Relaxed structures: I4/mcm Nb5Si3(110) on Fm-3m Au(111)

1 cell of Nb5Si3(110) on 5 of Au(111), with [001] along [1-21]; the film is strained by +2.5% and −0.3% in the plane and −0.4% along its normal. The learned potential PET-MAD placed the film on the substrate, for up to three pairs of terminations. DFT then relaxed up to 6 Å on each side of the interface, with the rest of the substrate held and the rest of the film rigid, and the same atoms of each slab alone.

The interface (25 Au, 20 Nb and 12 Si atoms), relaxed in r2SCAN+rVV10:
57
Lattice="0 5.0357 0 -7.2684 -2.5178 0 0 0 38.4" pbc="T T F"
Au -7.267 -0.842 7.167
Au -4.36 -0.842 7.167
Au -5.813 1.676 7.167
Au -2.906 1.676 7.167
Au -1.452 4.194 7.167
Au -5.814 -0.004 9.595
Au -2.907 -0.004 9.595
Au -4.361 2.514 9.595
Au -1.454 2.514 9.595
Au 0 5.032 9.595
Au -5.815 -1.679 11.966
Au -4.361 0.839 11.966
Au -1.454 0.839 11.966
Au -2.907 3.357 11.966
Au 0 3.357 11.966
Au -7.246 -0.812 14.281
Au -2.897 1.607 14.292
Au -5.817 1.711 14.276
Au -4.303 -0.859 14.406
Au -1.485 4.179 14.402
Au -5.791 0.106 16.632
Au -0.051 0.136 16.662
Au -4.286 2.353 16.657
Au -1.532 2.401 16.657
Au -2.915 -0.239 17.611
Nb -5.573 -1.558 18.8
Nb -0.184 3.492 18.8
Si -2.874 3.291 19.56
Nb -4.417 0.984 19.784
Nb -1.352 0.979 19.78
Si -6.515 -0.271 20.836
Si -6.517 2.252 20.839
Nb -4.361 -1.503 21.748
Nb -1.4 3.517 21.749
Si -2.882 1.007 21.948
Nb -5.462 1.003 22.884
Nb -0.3 1.002 22.882
Si -5.265 -1.512 24.309
Nb -2.881 -0.26 24.309
Nb -2.883 2.267 24.309
Si -0.5 3.517 24.309
Nb -5.473 1.003 25.749
Nb -0.292 1.005 25.749
Si -2.881 1.004 26.641
Nb -4.403 -1.514 26.832
Nb -1.361 3.519 26.833
Si -6.516 -0.255 27.874
Si -6.516 2.262 27.874
Nb -4.345 1.003 28.768
Nb -1.418 1.001 28.77
Si -2.883 3.518 28.97
Nb -5.463 -1.515 30.014
Nb -0.305 3.519 30.012
Nb -2.886 -0.263 31.218
Nb -2.883 2.266 31.219
Si -5.209 1.005 31.257
Si -0.559 1.001 31.26

The strained slab of I4/mcm Nb5Si3(110) alone (20 Nb and 12 Si atoms), relaxed in r2SCAN+rVV10:
32
Lattice="0 5.0357 0 -7.2684 -2.5178 0 0 0 25.6" pbc="T T F"
Nb -5.606 -1.505 6.564
Nb -0.135 3.528 6.564
Si -2.871 3.53 7.131
Nb -4.402 1.014 7.586
Nb -1.34 1.01 7.586
Si -6.505 -0.247 8.591
Si -6.505 2.271 8.591
Nb -4.335 -1.498 9.46
Nb -1.407 3.522 9.46
Si -2.871 1.012 9.722
Nb -5.468 1.012 10.63
Nb -0.273 1.012 10.63
Si -5.253 -1.503 12.061
Nb -2.87 -0.252 12.061
Nb -2.872 2.276 12.061
Si -0.489 3.526 12.061
Nb -5.462 1.012 13.501
Nb -0.281 1.014 13.5
Si -2.87 1.012 14.393
Nb -4.391 -1.505 14.584
Nb -1.35 3.528 14.584
Si -6.505 -0.246 15.626
Si -6.505 2.271 15.625
Nb -4.333 1.012 16.52
Nb -1.406 1.01 16.521
Si -2.871 3.527 16.721
Nb -5.452 -1.506 17.766
Nb -0.294 3.528 17.763
Nb -2.874 -0.255 18.97
Si -5.198 1.014 19.009
Si -0.548 1.01 19.011
Nb -2.872 2.275 18.97

The interface (25 Au, 20 Nb and 12 Si atoms), relaxed in r2SCAN+rVV10:
57
Lattice="0 5.0357 0 -7.2684 -2.5178 0 0 0 38.4" pbc="T T F"
Au -7.267 -0.842 7.069
Au -4.36 -0.842 7.069
Au -5.813 1.676 7.069
Au -2.906 1.676 7.069
Au -1.452 4.194 7.069
Au -5.814 -0.004 9.496
Au -2.907 -0.004 9.496
Au -4.361 2.514 9.496
Au -1.454 2.514 9.496
Au 0 5.032 9.496
Au -5.815 -1.679 11.868
Au -4.361 0.839 11.868
Au -1.454 0.839 11.868
Au -2.907 3.357 11.868
Au 0 3.357 11.868
Au -7.246 -0.791 14.148
Au -5.715 1.658 14.19
Au -1.524 4.165 14.173
Au -4.303 -0.93 14.392
Au -2.932 1.583 14.374
Au -0.015 0.038 16.306
Au -5.774 0.061 16.541
Au -1.523 2.593 16.538
Au -2.685 0.1 17.368
Au -4.611 2.595 17.364
Nb -0.018 1.305 18.796
Nb -0.01 3.816 18.798
Si -4.844 0.026 18.85
Si -2.451 2.573 18.851
Nb -2.572 0.048 20.218
Nb -4.721 2.559 20.216
Si -0.012 0.044 21.105
Nb -5.806 0.042 21.33
Nb -1.488 2.567 21.332
Si -3.646 -1.213 22.289
Si -3.647 1.304 22.291
Nb -1.51 0.055 23.3
Nb -5.782 2.557 23.3
Si -0.012 2.565 23.501
Nb -4.689 0.047 24.389
Nb -2.603 2.563 24.389
Si -2.394 0.048 25.828
Nb -0.011 1.3 25.828
Si -4.898 2.559 25.828
Nb -0.012 3.827 25.828
Nb -4.711 0.043 27.226
Nb -2.579 2.564 27.226
Si -0.011 2.562 28.13
Nb -1.485 0.046 28.397
Nb -5.803 2.56 28.395
Si -3.645 -1.214 29.265
Si -3.644 1.304 29.262
Nb -5.738 0.045 30.278
Nb -1.55 2.565 30.276
Si -0.011 0.045 30.744
Nb -2.766 0.045 31.3
Nb -4.527 2.556 31.3

The strained slab of I4/mcm Nb5Si3(110) alone (20 Nb and 12 Si atoms), relaxed in r2SCAN+rVV10:
32
Lattice="0 5.0357 0 -7.2684 -2.5178 0 0 0 25.6" pbc="T T F"
Si -4.974 0.052 6.606
Nb -0.016 1.301 6.608
Si -2.31 2.576 6.606
Nb 0 3.846 6.603
Nb -2.575 0.06 7.801
Nb -4.709 2.567 7.802
Si -0.008 0.054 8.869
Nb -5.836 0.047 9.102
Nb -1.448 2.58 9.101
Si -3.642 -1.204 9.946
Si -3.642 1.314 9.951
Nb -1.536 0.061 10.998
Nb -5.747 2.566 10.998
Si -0.008 2.573 11.245
Nb -4.685 0.056 12.091
Nb -2.599 2.572 12.092
Si -2.389 0.057 13.531
Nb -0.006 1.308 13.531
Si -4.894 2.568 13.531
Nb -0.008 3.836 13.531
Nb -4.706 0.051 14.929
Nb -2.575 2.573 14.929
Si -0.006 2.571 15.833
Nb -1.48 0.055 16.1
Nb -5.798 2.569 16.098
Si -3.64 -1.205 16.967
Si -3.639 1.313 16.964
Nb -5.734 0.054 17.981
Nb -1.546 2.573 17.979
Si -0.006 0.054 18.447
Nb -2.761 0.053 19.003
Nb -4.523 2.565 19.003

The interface (25 Au, 20 Nb and 12 Si atoms), relaxed in r2SCAN+rVV10:
57
Lattice="0 5.0357 0 -7.2684 -2.5178 0 0 0 38.4" pbc="T T F"
Au -7.267 -0.842 7.136
Au -4.36 -0.842 7.136
Au -5.813 1.676 7.136
Au -2.906 1.676 7.136
Au -1.452 4.194 7.136
Au -5.814 -0.004 9.564
Au -2.907 -0.004 9.564
Au -4.361 2.514 9.564
Au -1.454 2.514 9.564
Au 0 5.032 9.564
Au -5.815 -1.679 11.935
Au -4.361 0.839 11.935
Au -1.454 0.839 11.935
Au -2.907 3.357 11.935
Au 0 3.357 11.935
Au -2.947 1.631 14.249
Au -7.183 -0.819 14.258
Au -5.747 1.628 14.259
Au -1.497 4.219 14.271
Au -4.339 -0.84 14.543
Au -7.103 2.517 16.438
Au -1.582 2.484 16.432
Au -4.342 2.425 16.805
Au -2.927 -0.073 17.483
Au -5.775 -0.015 17.485
Si -0.721 1.225 18.402
Si -0.708 3.744 18.381
Nb -5.821 2.491 19.334
Nb -2.876 2.482 19.335
Si -4.349 -0.042 19.546
Nb -6.952 -0.025 20.43
Nb -1.744 -0.04 20.43
Nb -4.345 -1.3 21.839
Nb -4.348 1.232 21.835
Si -6.724 2.495 21.842
Si -1.97 2.475 21.843
Nb -6.944 -0.032 23.27
Nb -1.748 -0.034 23.269
Si -4.345 -0.033 24.17
Nb -5.842 2.486 24.373
Nb -2.85 2.482 24.372
Si -0.712 1.23 25.369
Si -0.712 3.747 25.369
Nb -5.843 -0.032 26.364
Nb -2.85 -0.035 26.367
Si -4.346 2.483 26.564
Nb -6.94 2.487 27.47
Nb -1.756 2.484 27.469
Nb -4.349 -1.292 28.889
Si -6.722 -0.033 28.892
Si -1.974 -0.038 28.892
Nb -4.347 1.222 28.892
Nb -6.889 2.485 30.25
Nb -1.801 2.485 30.252
Nb -5.731 -0.034 31.273
Nb -2.961 -0.033 31.273
Si -4.342 2.484 31.3

The strained slab of I4/mcm Nb5Si3(110) alone (20 Nb and 12 Si atoms), relaxed in r2SCAN+rVV10:
32
Lattice="0 5.0357 0 -7.2684 -2.5178 0 0 0 26.88" pbc="T T F"
Si -0.697 1.236 6.953
Si -0.697 3.754 6.958
Si -4.332 -0.023 8.03
Nb -5.842 2.499 7.972
Nb -2.821 2.491 7.972
Nb -6.88 -0.029 9.009
Nb -1.783 -0.016 9.009
Nb -4.331 -1.292 10.44
Nb -4.332 1.246 10.44
Si -6.725 2.502 10.429
Si -1.938 2.488 10.429
Nb -6.923 -0.021 11.887
Nb -1.739 -0.024 11.887
Si -4.331 -0.023 12.77
Nb -5.827 2.496 12.973
Nb -2.836 2.492 12.972
Si -0.697 1.24 13.968
Si -0.698 3.757 13.968
Nb -5.829 -0.023 14.964
Nb -2.836 -0.025 14.967
Si -4.332 2.492 15.163
Nb -6.925 2.497 16.07
Nb -1.742 2.494 16.069
Nb -4.334 -1.282 17.489
Si -6.708 -0.023 17.491
Si -1.96 -0.028 17.492
Nb -4.333 1.232 17.491
Nb -6.874 2.494 18.85
Nb -1.787 2.494 18.852
Nb -5.717 -0.024 19.872
Nb -2.947 -0.023 19.873
Si -4.328 2.494 19.9
